Relaxed surfaces of CsGdMo2O8 (Pccm)

Miller indices refer to the conventional cell with roughly a = 5.1 Å, b = 9.7 Å, c = 8.4 Å. A slab's termination, or an adsorbate's site, needn't be the most stable one. Unless it was free, the lattice is the bulk crystal's, which may come from another functional.

A (010) slab (8 Cs, 8 Gd, 16 Mo and 64 O atoms), relaxed in r2SCAN:
96
Lattice="8.1029 0 0 0 10.1393 0 0 0 35.615" pbc="T T F"
Cs 2.026 0 8.583
Cs 6.077 5.07 8.583
O 0.021 2.051 9.449
O 4.073 3.017 9.448
O 8.082 7.122 9.448
O 4.031 8.088 9.449
Mo 4.058 2.421 11.065
Mo 0.006 2.648 11.066
Mo 4.045 7.491 11.066
Mo 8.097 7.718 11.065
O 2.689 1.283 11.167
O 5.493 1.403 11.232
O 1.442 3.666 11.232
O 6.741 3.786 11.168
O 5.414 6.353 11.168
O 2.61 6.473 11.232
O 6.661 8.737 11.232
O 1.362 8.856 11.167
O 0.005 1.266 12.276
O 4.057 3.804 12.275
O 8.098 6.336 12.275
O 4.046 8.873 12.276
Gd 2.026 0 12.99
Gd 6.077 0 12.971
Gd 2.026 5.07 12.97
Gd 6.077 5.07 12.989
O 4.042 1.282 13.642
O 8.094 3.787 13.642
O 4.061 6.352 13.642
O 0.009 8.857 13.642
O 1.4 1.347 14.777
O 6.704 1.334 14.775
O 2.652 3.736 14.774
O 5.451 3.723 14.776
O 1.399 6.403 14.774
O 6.703 6.416 14.776
O 2.652 8.792 14.777
O 5.45 8.806 14.775
Mo 8.097 2.432 14.875
Mo 4.046 2.637 14.875
Mo 0.006 7.502 14.875
Mo 4.057 7.707 14.875
O 4.044 1.948 16.452
O 8.096 3.122 16.452
O 4.058 7.017 16.452
O 0.007 8.191 16.452
Cs 2.026 0 17.815
Cs 6.077 0 17.8
Cs 2.026 5.07 17.8
Cs 6.077 5.07 17.815
O 8.096 1.948 19.163
O 4.044 3.122 19.163
O 0.007 7.018 19.163
O 4.058 8.192 19.163
Mo 4.046 2.432 20.74
Mo 8.097 2.637 20.74
Mo 4.057 7.502 20.74
Mo 0.006 7.707 20.74
O 2.652 1.333 20.841
O 5.451 1.347 20.839
O 1.4 3.723 20.838
O 6.704 3.736 20.84
O 2.652 6.416 20.838
O 5.45 6.403 20.84
O 1.399 8.806 20.841
O 6.703 8.793 20.839
O 8.094 1.282 21.973
O 4.042 3.787 21.973
O 0.009 6.352 21.973
O 4.061 8.857 21.973
Gd 2.026 0 22.645
Gd 6.077 0 22.626
Gd 2.026 5.07 22.625
Gd 6.077 5.07 22.644
O 4.057 1.266 23.34
O 0.005 3.804 23.339
O 4.046 6.335 23.339
O 8.098 8.873 23.34
O 6.741 1.283 24.447
O 1.442 1.403 24.384
O 5.493 3.667 24.383
O 2.689 3.787 24.448
O 1.362 6.353 24.448
O 6.661 6.472 24.383
O 2.61 8.736 24.384
O 5.414 8.856 24.447
Mo 0.006 2.422 24.549
Mo 4.058 2.649 24.55
Mo 8.097 7.49 24.55
Mo 4.045 7.718 24.549
O 4.073 2.052 26.167
O 0.021 3.019 26.166
O 4.031 7.12 26.166
O 8.082 8.087 26.167
Cs 6.077 0 27.032
Cs 2.026 5.07 27.032

A (010) slab (4 Cs, 4 Gd, 8 Mo and 32 O atoms), relaxed in r2SCAN with the first 22 atoms held:
48
Lattice="5.0696 0 0 0 8.1029 0 0 0 34.2579" pbc="T T F"
Gd 0 2.026 12.999
Gd 0 6.077 12.999
O 1.285 0 13.642
O 3.784 4.051 13.642
O 3.734 1.404 14.799
O 1.336 2.648 14.799
O 1.336 5.455 14.799
O 3.734 6.699 14.799
Mo 2.645 0 14.88
Mo 2.425 4.051 14.88
O 1.944 0 16.45
O 3.125 4.051 16.45
Cs 0 2.026 17.808
Cs 0 6.077 17.808
O 3.125 0 19.165
O 1.944 4.051 19.165
Mo 2.425 0 20.735
Mo 2.645 4.051 20.735
O 1.336 1.404 20.816
O 3.734 2.648 20.816
O 3.734 5.455 20.816
O 1.336 6.699 20.816
Cs 0 6.077 8.635
Cs 0 2.026 8.666
O 2.076 4.073 9.405
O 2.994 8.081 9.405
Mo 2.651 4.073 11.078
Mo 2.418 8.081 11.078
O 1.321 1.384 11.171
O 3.749 2.667 11.171
O 3.756 5.479 11.159
O 1.313 6.675 11.159
O 3.825 0.013 12.239
O 1.245 4.039 12.239
O 3.782 0.025 21.938
O 1.287 4.027 21.938
Gd 0 2.026 22.63
Gd 0 6.077 22.697
O 3.859 4.081 23.282
O 1.211 8.073 23.282
O 3.632 1.582 24.39
O 1.438 2.47 24.39
O 1.403 5.316 24.388
O 3.667 6.838 24.388
Mo 2.543 0.092 24.565
Mo 2.527 3.96 24.565
O 1.88 0.018 26.098
O 3.19 4.034 26.098
